Relaxed crystal structures

CdBr2 (R-3m), relaxed in r2SCAN+rVV10:
{"group": "R-3m", "cell": {"a": 3.98, "c": 37.706}, "sites": [["Cd", "3a", 0, 0, 0], ["Cd", "3b", 0, 0, 0.5], ["Br", "6c", 0, 0, 0.1251], ["Br", "6c", 0, 0, 0.2918]]}

CdBrCl (P3m1), relaxed in r2SCAN+rVV10:
{"group": "P3m1", "cell": {"a": 3.907, "c": 6.05}, "sites": [["Cd", "1a", 0, 0, 0], ["Br", "1b", "1/3", "2/3", 0.2635], ["Cl", "1c", "2/3", "1/3", 0.7671]]}

CdBr2 (I-42d), relaxed in r2SCAN+rVV10:
{"group": "I-42d", "cell": {"a": 5.768, "c": 11.745}, "sites": [["Cd", "4a", 0, 0, 0], ["Br", "8d", 0.2793, 0.25, 0.125]]}

CdBrCl (Pna21), relaxed in r2SCAN+rVV10:
{"group": "Pna2_1", "cell": {"a": 6.755, "b": 7.615, "c": 6.111}, "sites": [["Cd", "4a", 0.2369, 0.8929, 0], ["Br", "4a", 0.4321, 0.1415, 0.2344], ["Cl", "4a", 0.0847, 0.1349, 0.7292]]}

CdBrCl (I4/m), relaxed in r2SCAN+rVV10:
{"group": "I4/m", "cell": {"a": 13.425, "c": 3.962}, "sites": [["Cd", "8h", 0.3486, 0.1722, 0], ["Br", "8h", 0.1419, 0.1833, 0], ["Cl", "8h", 0.5444, 0.1567, 0]]}

CdBrCl (P2/m), relaxed in r2SCAN+rVV10:
{"group": "P2/m", "cell": {"a": 6.741, "b": 3.911, "c": 6.102, "beta": 88.41}, "sites": [["Cd", "1a", 0, 0, 0], ["Cd", "1e", 0.5, 0.5, 0], ["Br", "2m", 0.3262, 0, 0.2617], ["Cl", "2n", 0.8284, 0.5, 0.2316]]}

CdBrCl (P21/c), relaxed in r2SCAN+rVV10:
{"group": "P2_1/c", "cell": {"a": 6.109, "b": 7.795, "c": 6.765, "beta": 90.84}, "sites": [["Cd", "4e", 0.0006, 0.1247, 0.253], ["Br", "4e", 0.2602, 0.6238, 0.587], ["Cl", "4e", 0.2323, 0.1268, 0.5859]]}
